Relaxed surfaces of Ni5B2 (C2/c)

Miller indices refer to the conventional cell with roughly a = 11.3 Å, b = 4.5 Å, c = 5.1 Å, beta = 97.7°. A slab's termination, or an adsorbate's site, needn't be the most stable one. Unless it was free, the lattice is the bulk crystal's, which may come from another functional.

A (11-1) slab (16 B and 40 Ni atoms), relaxed in r2SCAN:
56
Lattice="6.0323 0 0 2.276 6.3906 0 0 0 26.7653" pbc="T T F"
Ni 5.999 2.868 7.248
Ni 4.509 4.857 7.491
Ni 1.471 0.982 7.643
B 5.36 1.053 7.719
Ni 2.194 5.548 7.836
B 6.499 4.641 7.937
Ni 3.758 0.099 8.342
Ni 3.957 2.484 8.487
Ni 1.7 3.318 8.9
B 3.394 4.4 8.997
B 2.427 1.449 9.276
Ni 6.036 1.604 9.475
Ni 5.48 4.105 9.558
Ni 3.99 6.074 9.926
Ni 7.629 5.404 10.248
Ni 3.871 0.972 10.66
Ni 3.298 3.565 10.806
B 6.935 3.626 10.841
B 5.938 0.675 11.194
Ni 1.667 1.786 11.213
Ni 5.441 2.578 11.712
Ni 5.576 5.028 11.803
B 2.816 0.522 12.302
Ni 3.337 5.817 12.295
Ni 1.654 4.032 12.64
B 4.084 3.956 12.594
Ni 4.864 0.239 12.803
Ni 3.371 2.205 13.196
Ni 0.98 1.554 13.569
Ni 5.519 3.52 13.962
Ni 4.973 6.117 14.126
B 2.543 6.194 14.172
B 1.535 3.238 14.463
Ni 3.29 4.333 14.471
Ni 7.083 5.121 14.962
Ni 4.941 1.181 15.054
Ni 2.684 1.974 15.552
B 4.445 3.085 15.571
B 3.448 0.133 15.925
Ni 1.053 0.194 15.96
Ni 6.512 2.787 16.105
Ni 5.03 4.746 16.517
Ni 2.636 4.076 16.839
Ni 7.179 6.045 17.208
Ni 4.347 2.155 17.291
B 1.924 2.31 17.489
B 3.233 5.75 17.769
Ni 2.65 0.441 17.865
Ni 6.426 1.275 18.278
Ni 6.624 3.66 18.424
B 6.16 5.509 18.829
Ni 4.432 4.602 18.929
B 5.023 2.706 19.046
Ni 2.879 2.777 19.123
Ni 2.118 5.293 19.274
Ni 4.384 0.892 19.517

A (20-1) slab (12 B and 30 Ni atoms), relaxed in r2SCAN:
42
Lattice="4.4706 0 0 2.2353 7.0678 0 0 0 25.0292" pbc="T T F"
Ni 2.64 0.27 7.201
B 3.572 5.884 7.192
Ni 4.032 3.951 7.532
Ni 1.727 5.255 7.519
Ni 1.741 2.655 7.57
B 3.588 2.022 7.834
Ni 0.399 0.462 7.978
B 5.391 4.259 9.023
Ni 4.135 5.847 9.052
Ni 2.737 1.104 9.476
Ni 4.826 2.36 9.485
Ni 2.728 3.668 9.574
B 0.909 0.461 9.943
Ni 1.894 5.944 10.032
Ni 4.842 4.268 10.985
B 3.563 2.698 11.085
Ni 4.093 0.789 11.515
Ni 1.728 2.081 11.547
Ni 3.976 6.573 11.484
B 5.798 5.935 11.939
Ni 2.601 4.366 12.02
Ni 4.105 2.701 13.009
B 0.908 1.132 13.09
Ni 2.73 0.495 13.545
Ni 4.978 4.987 13.482
Ni 2.613 6.279 13.514
B 3.143 4.37 13.944
Ni 1.864 2.799 14.045
Ni 4.812 1.124 14.997
B 5.797 6.607 15.086
Ni 3.978 3.4 15.455
Ni 1.88 4.708 15.544
Ni 3.969 5.964 15.553
Ni 2.571 1.22 15.977
B 1.314 2.808 16.006
Ni 6.307 6.606 17.051
B 3.118 5.046 17.195
Ni 4.979 1.812 17.51
Ni 2.674 3.116 17.497
Ni 4.965 4.413 17.459
B 3.134 1.184 17.837
Ni 4.065 6.798 17.828

A (111) slab (16 B and 40 Ni atoms), relaxed in r2SCAN:
56
Lattice="6.0323 0 0 -1.0373 6.7041 0 0 0 25.9401" pbc="T T F"
Ni 0.27 2.23 7.219
Ni 2.475 3.749 7.151
Ni 2.944 6.149 7.33
B 4.721 1.235 7.87
Ni 2.484 1.265 7.982
B 4.181 4.839 8.115
Ni -0.811 6.57 8.142
B 1.175 6.023 8.183
Ni 0.168 4.359 8.382
B 1.55 2.922 8.62
Ni 4.138 2.939 8.691
Ni 2.4 4.699 9.314
Ni 4.137 0.367 9.589
Ni 0.145 1.864 9.557
Ni 0.7 6.551 10.094
Ni 4.665 5.022 10.15
Ni 2.404 2.234 10.354
Ni 0.751 3.97 10.979
B 3.188 4.005 11.047
Ni 4.619 2.593 11.282
B 3.556 0.913 11.396
B 0.664 2.046 11.471
Ni 5.617 0.35 11.564
B -0.013 5.641 11.71
Ni 2.405 5.669 11.792
Ni 1.809 0.692 12.453
Ni 4.527 4.651 12.595
Ni 2.466 3.068 12.663
Ni 4.048 1.015 13.345
Ni 0.077 2.599 13.277
Ni 0.733 4.975 13.487
Ni -0.899 6.702 14.148
B 2.555 0.026 14.231
Ni 2.958 5.317 14.376
B 1.879 3.621 14.469
B 5.019 4.753 14.545
Ni 3.956 3.073 14.658
B 5.387 1.661 14.893
Ni 1.791 1.696 14.961
Ni 0.138 3.432 15.586
Ni 3.91 0.645 15.79
Ni 0.806 5.82 15.846
Ni 2.398 3.803 16.383
Ni 4.438 5.299 16.351
Ni 0.142 0.968 16.626
Ni 4.437 2.728 17.249
B 0.992 2.744 17.321
Ni 2.374 1.308 17.558
B 4.394 0.828 17.825
Ni 2.316 5.8 17.798
B 0.33 6.348 17.757
Ni 0.058 4.401 17.958
B 3.854 4.432 18.07
Ni 4.594 6.221 18.61
Ni 2.273 3.436 18.721
Ni 0.068 1.917 18.789

A (110) slab (12 B and 30 Ni atoms), relaxed in r2SCAN:
42
Lattice="5.1023 0 0 -0.7323 5.9877 0 0 0 26.2717" pbc="T T F"
Ni -0.205 2.302 7.237
Ni 3.003 0.502 7.797
B 1.623 1.902 7.76
Ni 1.387 4.147 7.952
Ni 0.59 0.18 8.253
B -0.482 4.11 8.426
Ni 3.144 2.733 8.726
B 4.172 1.028 9.285
Ni 0.544 2.418 9.444
Ni 3.188 4.986 9.514
Ni 0.52 4.762 10.205
Ni 2.386 0.989 10.257
B 2.058 3.487 10.293
Ni 4.866 0.656 11.139
Ni 3.834 2.956 11.058
B 1.554 0.159 11.829
Ni 1.303 2.577 11.905
Ni 2.34 4.861 11.867
Ni -0.19 4.574 12.566
Ni 3.091 1.124 12.787
B 4.625 2.47 12.799
Ni 0.547 0.837 13.485
B 3.382 5.48 13.473
Ni 3.096 3.376 13.706
B 2.084 1.803 14.443
Ni 0.565 3.088 14.405
Ni 1.602 5.372 14.367
Ni 3.874 1.306 15.133
Ni 4.174 4.993 15.214
Ni 1.252 0.973 16.014
B 0.848 4.463 15.979
Ni 2.386 3.187 16.067
Ni -0.283 2.963 16.757
Ni 2.362 5.532 16.828
B 4.568 0.934 16.987
Ni -0.238 5.216 17.546
B 3.387 3.839 17.845
Ni 3.048 1.782 18.019
Ni 1.518 3.802 18.32
B 2.015 0.059 18.512
Ni 0.635 1.459 18.475
Ni 3.111 5.648 19.035

A (100) slab (8 B and 20 Ni atoms), relaxed in r2SCAN:
28
Lattice="4.4706 0 0 0 5.1023 0 0 0 24.3868" pbc="T T F"
Ni 4.077 2.381 7.102
Ni 0.393 4.932 7.102
B 3.562 0.816 8.163
B 0.908 3.367 8.163
Ni 1.762 1.587 8.328
Ni 2.709 4.138 8.328
Ni 4.094 2.353 9.443
Ni 0.376 4.904 9.443
Ni 2.719 0.564 10.422
Ni 1.752 3.115 10.422
B 0.906 1.325 10.669
B 3.565 3.876 10.669
Ni 4.125 2.374 11.859
Ni 0.346 4.925 11.859
Ni 1.89 1.618 12.527
Ni 2.581 4.169 12.527
B 1.329 0.116 13.718
B 3.141 2.667 13.718
Ni 3.987 0.877 13.964
Ni 0.483 3.428 13.964
Ni 1.859 1.64 14.944
Ni 2.612 4.191 14.944
Ni 3.997 2.405 16.059
Ni 0.473 4.956 16.059
B 3.144 0.625 16.224
B 1.327 3.176 16.224
Ni 1.842 1.611 17.285
Ni 2.629 4.163 17.285

A (311) slab (20 B and 50 Ni atoms), relaxed in r2SCAN:
70
Lattice="6.7838 0 0 -2.9153 7.8356 0 0 0 25.6638" pbc="T T F"
Ni 0.805 0.949 7.139
B -1.502 6.994 7.347
B 1.68 6.673 7.508
Ni 1.607 4.672 7.668
Ni 3.119 0.058 7.823
Ni 3.582 6.145 7.794
Ni -0.355 3.097 7.925
Ni -0.575 5.558 8.244
Ni 5.463 0.534 8.322
Ni 4.134 3.82 8.396
B 3.991 1.812 8.588
Ni 2.119 2.415 8.575
B 0.314 1.611 8.966
Ni -1.835 7.616 9.23
B 2.474 4.508 9.395
Ni 1.633 6.362 9.431
B -1.241 4.33 9.709
Ni 5.454 2.282 10.012
Ni 0.673 3.828 10.023
Ni 3.38 0.701 10.204
Ni 4.036 5.55 10.201
Ni 3.246 3.158 10.671
Ni -0.397 6.049 10.723
Ni 1.113 1.529 10.849
Ni 5.917 0.013 10.891
B -1.896 7.304 11.187
B 1.225 7.085 11.361
Ni 2.016 5.236 11.54
Ni -1.295 4.016 11.741
B -0.52 2.196 11.896
B 2.607 1.98 12.136
Ni 4.503 1.437 12.387
Ni -0.374 7.77 12.433
Ni 1.091 3.217 12.571
Ni 4.256 6.125 12.623
Ni 0.294 0.781 13.041
Ni 3.458 3.689 13.092
Ni 2.008 6.971 13.23
Ni 0.047 5.469 13.277
B 1.942 4.926 13.527
B -1.714 4.709 13.768
Ni -0.938 2.89 13.923
Ni 2.533 1.67 14.124
B 0.409 7.657 14.302
B 3.531 7.438 14.477
Ni 3.437 5.377 14.815
Ni -1.367 6.893 14.773
Ni 4.947 0.856 14.941
Ni 1.304 3.748 14.993
Ni 0.514 1.356 15.463
Ni 1.17 6.205 15.459
Ni 3.877 3.078 15.641
Ni -0.904 4.624 15.651
B 5.791 2.576 15.955
Ni 2.917 0.544 16.233
B 2.076 2.398 16.269
Ni 3.469 7.126 16.434
B 4.235 5.294 16.698
Ni 2.431 4.491 17.089
B 0.559 5.094 17.076
Ni 0.416 3.086 17.268
Ni -0.913 6.372 17.342
Ni 5.125 1.348 17.42
Ni 4.905 3.809 17.739
Ni 1.431 6.848 17.841
Ni 0.968 0.761 17.87
Ni 2.943 2.234 17.996
B 2.87 0.233 18.156
B 3.137 7.747 18.317
Ni 3.745 5.957 18.525

A (310) slab (16 B and 40 Ni atoms), relaxed in r2SCAN:
56
Lattice="5.1023 0 0 -0.7323 8.7078 0 0 0 25.1645" pbc="T T F"
B 2.774 0.17 7.198
Ni 3.837 1.817 7.279
Ni 3.8 8.1 7.513
Ni 1.232 1.234 7.656
B 4.054 3.765 8.027
Ni 3.142 5.539 7.967
Ni 1.355 7.275 8.082
Ni 0.49 4.93 8.377
B -0.474 6.686 8.636
Ni 2.301 3.286 8.662
Ni 3.075 0.559 9.167
Ni 4.875 2.513 9.3
B 2.049 5.317 9.647
Ni -0.197 8.677 9.596
B 1.551 1.728 9.653
Ni 3.108 7.053 9.923
Ni 3.869 4.604 10.155
Ni 0.57 6.469 10.352
B 4.129 0.348 10.848
Ni 1.3 3.855 10.833
Ni 3.075 2.135 10.959
Ni 0.551 1.556 11.438
B 4.609 3.339 11.527
Ni 1.59 8.519 11.468
Ni 2.383 5.791 11.88
Ni 4.164 7.756 12.094
Ni -0.208 5.26 12.342
B 0.856 6.952 12.417
B 2.049 1.957 12.747
Ni 3.114 3.649 12.823
Ni 3.844 1.153 13.071
Ni 0.523 3.118 13.284
B 3.398 5.57 13.637
Ni 1.315 0.39 13.696
Ni 2.355 7.353 13.726
Ni -0.17 6.774 14.206
Ni 1.605 5.054 14.332
B 3.879 8.561 14.317
Ni 2.335 2.44 14.812
Ni 4.139 4.305 15.009
Ni 4.9 1.856 15.241
B 0.856 3.592 15.518
B 1.354 7.181 15.511
Ni 3.102 0.232 15.568
Ni 3.133 6.396 15.865
Ni -0.17 8.35 15.998
B 3.38 2.223 16.529
Ni 0.605 5.623 16.502
Ni 2.415 3.979 16.788
Ni 1.55 1.634 17.082
B 3.954 5.144 17.137
Ni -0.237 3.37 17.197
Ni 1.674 7.675 17.509
Ni 4.208 0.809 17.651
Ni 4.171 7.092 17.885
B 0.864 0.031 17.966

A (201) slab (12 B and 30 Ni atoms), relaxed in r2SCAN:
42
Lattice="4.4706 0 0 2.2353 8.056 0 0 0 23.7421" pbc="T T F"
Ni 2.784 0.666 7.247
Ni 4.1 2.819 7.478
B 5.438 4.24 7.459
Ni 5.02 6.18 7.497
Ni 2.753 7.319 7.478
B 0.853 1.145 7.601
Ni 2.737 4.828 7.975
Ni 1.751 2.64 8.571
B 3.661 6.294 8.981
Ni 4.122 1.113 9.226
Ni 1.854 0.139 9.327
Ni 4.831 4.632 9.288
B 3.546 3.019 9.379
Ni 6.26 6.641 9.707
Ni 2.708 4.443 10.504
B 3.164 0.007 10.817
Ni 2.59 1.939 10.962
Ni 4.819 2.944 10.986
Ni 4.1 6.445 10.987
B 5.375 4.846 11.215
Ni 0.502 0.41 11.487
Ni 6.204 6.316 12.255
B 1.331 1.88 12.527
Ni 2.606 0.281 12.755
Ni 1.887 3.781 12.756
Ni 4.116 4.786 12.78
B 3.542 6.719 12.925
Ni 3.998 2.282 13.238
Ni 0.446 0.084 14.035
B 3.16 3.707 14.363
Ni 4.852 6.587 14.415
Ni 1.875 2.094 14.455
Ni 2.584 5.612 14.516
B 3.045 0.431 14.761
Ni 4.955 4.086 15.171
Ni 3.969 1.898 15.767
B 5.853 5.581 16.141
Ni 1.686 0.546 16.245
B 1.268 2.486 16.283
Ni 2.606 3.907 16.264
Ni 6.189 7.462 16.264
Ni 3.922 6.06 16.495

A (11-3) slab (28 B and 70 Ni atoms), relaxed in r2SCAN:
98
Lattice="6.0323 0 0 -0.443 13.2164 0 0 0 24.1566" pbc="T T F"
Ni 3.931 2.595 7.079
Ni 1.636 3.746 7.14
B 0.716 12.708 7.108
Ni 1.749 1.369 7.151
Ni 5.385 4.687 7.261
Ni 1.742 6.155 7.278
B 3.967 6.201 7.303
B -0.042 2.759 7.45
Ni 4.733 8.986 7.52
Ni 5.095 11.671 7.486
Ni 2.773 12.709 7.506
Ni 1.317 10.773 7.612
Ni 5.492 0.838 7.695
B 2.632 9.194 7.702
Ni 5.474 6.675 8.523
B 2.8 3.101 8.584
Ni 3.231 7.523 8.591
Ni 1.008 8.534 8.554
Ni 3.381 4.993 8.652
B -0.287 10.2 8.67
Ni 3.407 10.566 8.765
B 4.139 12.755 8.942
B 1.479 6.661 9.126
Ni 0.673 12.76 9.068
Ni 3.309 1.259 9.153
Ni 1.046 2.232 9.225
Ni 4.878 3.145 9.218
Ni 0.945 4.748 9.245
Ni 5.022 8.979 10.131
Ni 1.187 10.408 10.15
B 4.422 7.074 10.212
Ni 5.034 11.445 10.266
Ni 2.751 12.354 10.348
B 1.821 0.8 10.407
Ni 5.394 0.8 10.367
Ni 2.693 3.38 10.602
B 0.242 3.502 10.617
Ni 4.931 5.152 10.721
Ni 2.681 6.076 10.732
B 3.268 10.438 10.748
Ni 0.456 7.055 10.772
Ni 2.654 8.539 10.787
Ni 3.232 1.103 11.791
Ni 0.983 2.022 11.815
B 0.136 10.838 11.813
Ni 0.665 12.754 11.765
Ni 4.799 2.975 11.851
B 3.462 4.625 11.968
Ni 1.053 4.71 11.962
Ni 4.335 7.219 12.194
B 1.926 7.303 12.189
B 5.252 1.09 12.344
Ni 0.589 8.954 12.305
Ni 4.405 9.907 12.341
Ni 2.156 10.826 12.366
Ni 4.28 12.391 12.391
B 2.119 1.491 13.409
Ni 2.734 3.389 13.37
Ni 4.931 4.874 13.385
Ni 2.707 5.853 13.425
Ni 0.457 6.776 13.435
B 5.146 8.426 13.539
Ni 2.694 8.549 13.554
B 3.567 11.129 13.749
Ni -0.007 11.128 13.789
Ni 2.194 12.792 13.809
Ni 0.354 0.484 13.89
B 0.966 4.855 13.945
Ni 4.201 1.521 14.007
Ni 0.365 2.95 14.025
Ni 4.443 7.181 14.912
Ni 0.51 8.784 14.939
Ni 4.342 9.697 14.932
B 3.909 5.268 15.03
Ni 2.079 10.67 15.003
Ni 4.272 12.386 15.088
B 0.806 12.39 15.215
Ni 1.981 1.363 15.392
B 5.675 1.729 15.487
Ni 2.007 6.936 15.504
Ni 4.38 3.395 15.602
Ni 2.157 4.406 15.566
Ni -0.086 5.254 15.633
B 2.587 8.828 15.573
Ni 4.071 1.156 16.544
B 2.756 2.735 16.454
Ni -0.105 11.091 16.461
Ni 0.655 2.943 16.637
Ni 0.292 0.258 16.671
B 5.43 9.17 16.706
Ni 2.172 12.437 16.651
B 1.421 5.728 16.853
Ni 3.646 5.773 16.878
Ni 0.003 7.242 16.895
Ni 3.752 8.183 17.016
Ni 3.639 10.56 17.006
B 4.229 12.437 17.049
Ni 1.457 9.333 17.078

A (31-1) slab (16 B and 40 Ni atoms), relaxed in r2SCAN:
56
Lattice="6.7838 0 0 1.8138 7.1875 0 0 0 24.5665" pbc="T T F"
Ni 2.085 1.498 7.294
Ni 4.082 6.363 7.542
Ni 6.842 0.301 7.804
Ni 5.146 2.205 7.859
Ni 1.704 3.736 8.056
B 7.113 2.202 8.217
B 2.454 5.546 8.212
B 3.267 2.464 8.485
B 5.587 5.537 8.493
Ni 4.016 4.321 8.789
Ni 3.851 0.431 8.859
Ni 7.447 5.857 9.034
Ni 6.359 3.689 9.407
Ni 1.703 1.767 9.606
Ni 3.197 6.466 9.828
Ni 6.105 1.196 9.907
Ni 4.06 2.468 10.339
Ni 2.069 4.236 10.373
Ni 5.471 5.769 10.511
B 4.442 0.432 10.806
B 3.968 4.441 10.869
B 0.794 0.63 11.144
B 7.052 4.603 11.095
Ni 7.872 6.466 11.384
Ni 0.706 2.591 11.637
Ni 2.703 0.831 11.691
Ni 5.46 3.897 12.068
Ni 3.348 5.784 12.206
Ni 5.25 1.403 12.361
Ni 3.137 3.29 12.499
Ni 7.891 4.597 12.93
Ni 5.895 6.356 12.875
Ni 0.726 0.722 13.182
B 7.804 6.557 13.423
B 1.545 2.585 13.472
B 4.63 2.746 13.698
B 4.156 6.756 13.761
Ni 3.126 1.419 14.055
Ni 6.529 2.951 14.193
Ni 4.537 4.719 14.228
Ni 5.401 0.721 14.739
Ni 2.493 5.991 14.659
Ni 6.894 5.421 14.961
Ni 2.239 3.498 15.159
Ni 1.15 1.33 15.533
Ni 4.747 6.757 15.708
Ni 4.582 2.866 15.778
B 3.01 1.65 16.073
B 5.331 4.723 16.081
B 1.485 4.986 16.349
B 6.143 1.642 16.355
Ni 6.894 3.452 16.511
Ni 3.452 4.983 16.708
Ni 1.755 6.887 16.762
Ni 4.516 0.824 17.025
Ni 6.513 5.69 17.273

A (30-1) slab (28 B and 70 Ni atoms), relaxed in r2SCAN:
98
Lattice="4.4706 0 0 0 17.7493 0 0 0 24.2126" pbc="T T F"
Ni 1.889 2.44 7.109
Ni 0.346 11.315 7.109
Ni 0.521 4.674 7.159
Ni 1.715 13.548 7.159
B 3.168 3.993 7.356
Ni 2.673 5.905 7.352
B 3.107 7.856 7.43
B 3.538 12.868 7.356
Ni 4.033 14.78 7.352
B 3.599 16.731 7.43
Ni 0.495 7.172 7.638
Ni 1.74 16.047 7.638
Ni 0.443 0.397 7.694
Ni 1.792 9.271 7.694
Ni 2.671 0.396 8.548
Ni 4.003 2.606 8.475
Ni 4.035 9.27 8.548
Ni 2.703 11.48 8.475
B 1.351 1.928 8.88
Ni 1.898 3.903 8.947
B 1.307 5.854 8.876
B 0.885 10.803 8.88
Ni 0.337 12.778 8.947
B 0.929 14.729 8.876
Ni 2.563 7.402 9.25
Ni 4.143 16.277 9.25
Ni 3.971 5.138 9.286
Ni 2.735 14.012 9.286
Ni 0.526 0.672 10.187
Ni 0.332 7.267 10.234
Ni 1.709 9.546 10.187
Ni 1.904 16.142 10.234
Ni 2.638 1.915 10.482
B 3.549 8.829 10.486
Ni 4.068 10.79 10.482
B 3.157 17.703 10.486
B 3.137 3.891 10.562
B 3.569 12.766 10.562
Ni 0.488 3.141 10.81
Ni 1.863 5.442 10.798
Ni 1.748 12.015 10.81
Ni 0.372 14.317 10.798
Ni 4.111 5.288 11.818
Ni 2.72 7.559 11.795
Ni 2.595 14.162 11.818
Ni 3.986 16.434 11.795
B 1.333 1.879 12.105
B 0.902 6.838 12.108
Ni 0.361 8.796 12.106
B 0.902 10.754 12.105
B 1.333 15.713 12.108
Ni 1.874 17.671 12.106
Ni 3.986 1.158 12.417
Ni 2.595 3.43 12.394
Ni 2.72 10.033 12.417
Ni 4.111 12.304 12.394
Ni 0.372 3.275 13.415
Ni 1.748 5.577 13.403
Ni 1.863 12.15 13.415
Ni 0.488 14.451 13.403
B 3.569 4.826 13.651
Ni 4.068 6.802 13.731
B 3.549 8.763 13.727
B 3.137 13.701 13.651
Ni 2.638 15.677 13.731
B 3.157 17.638 13.727
Ni 1.904 1.45 13.979
Ni 1.709 8.046 14.025
Ni 0.332 10.325 13.979
Ni 0.526 16.92 14.025
Ni 2.735 3.579 14.926
Ni 3.971 12.454 14.926
Ni 4.143 1.315 14.963
Ni 2.563 10.19 14.963
B 0.929 2.863 15.337
Ni 0.337 4.814 15.266
B 0.885 6.789 15.332
B 1.307 11.738 15.337
Ni 1.898 13.689 15.266
B 1.351 15.664 15.332
Ni 2.703 6.112 15.738
Ni 4.035 8.322 15.665
Ni 4.003 14.986 15.738
Ni 2.671 17.196 15.665
Ni 1.792 8.321 16.519
Ni 0.443 17.195 16.519
Ni 1.74 1.545 16.575
Ni 0.495 10.42 16.575
B 3.599 0.861 16.783
B 3.107 9.736 16.783
Ni 4.033 2.812 16.861
B 3.538 4.724 16.856
Ni 2.673 11.687 16.861
B 3.168 13.599 16.856
Ni 1.715 4.044 17.054
Ni 0.346 6.277 17.104
Ni 0.521 12.918 17.054
Ni 1.889 15.152 17.104
